Relaxed crystal structures

TiV5C6 (C2/m), relaxed in r2SCAN:
{"group": "C2/m", "cell": {"a": 5.111, "b": 8.851, "c": 5.111, "beta": 109.48}, "sites": [["Ti", "2a", 0, 0, 0], ["V", "2d", 0, 0.5, 0.5], ["V", "4g", 0, 0.3337, 0], ["V", "4h", 0, 0.166, 0.5], ["C", "4i", 0.2534, 0, 0.7491], ["C", "8j", 0.2469, 0.3316, 0.7459]]}

VPtB (Cmcm), relaxed in r2SCAN:
{"group": "Cmcm", "cell": {"a": 3.122, "b": 14.714, "c": 2.924}, "sites": [["V", "4c", 0, 0.0786, 0.25], ["Pt", "4c", 0, 0.3146, 0.25], ["B", "4c", 0, 0.4693, 0.25]]}

LiVAs (P4/nmm), relaxed in r2SCAN:
{"group": "P4/nmm", "origin": 2, "cell": {"a": 3.793, "c": 6.709}, "sites": [["Li", "2c", 0.25, 0.25, 0.3516], ["V", "2a", 0.75, 0.25, 0], ["As", "2c", 0.25, 0.25, 0.7514]]}

LiVAs (P4/nmm), relaxed in PBEsol:
{"group": "P4/nmm", "origin": 2, "cell": {"a": 3.677, "c": 6.69}, "sites": [["Li", "2c", 0.25, 0.25, 0.349], ["V", "2a", 0.75, 0.25, 0], ["As", "2c", 0.25, 0.25, 0.7454]]}

V2MoRu (F-43m), relaxed in r2SCAN:
{"group": "F-43m", "cell": {"a": 6.066}, "sites": [["V", "4a", 0, 0, 0], ["V", "4c", 0.25, 0.25, 0.25], ["Mo", "4b", 0.5, 0.5, 0.5], ["Ru", "4d", 0.75, 0.75, 0.75]]}
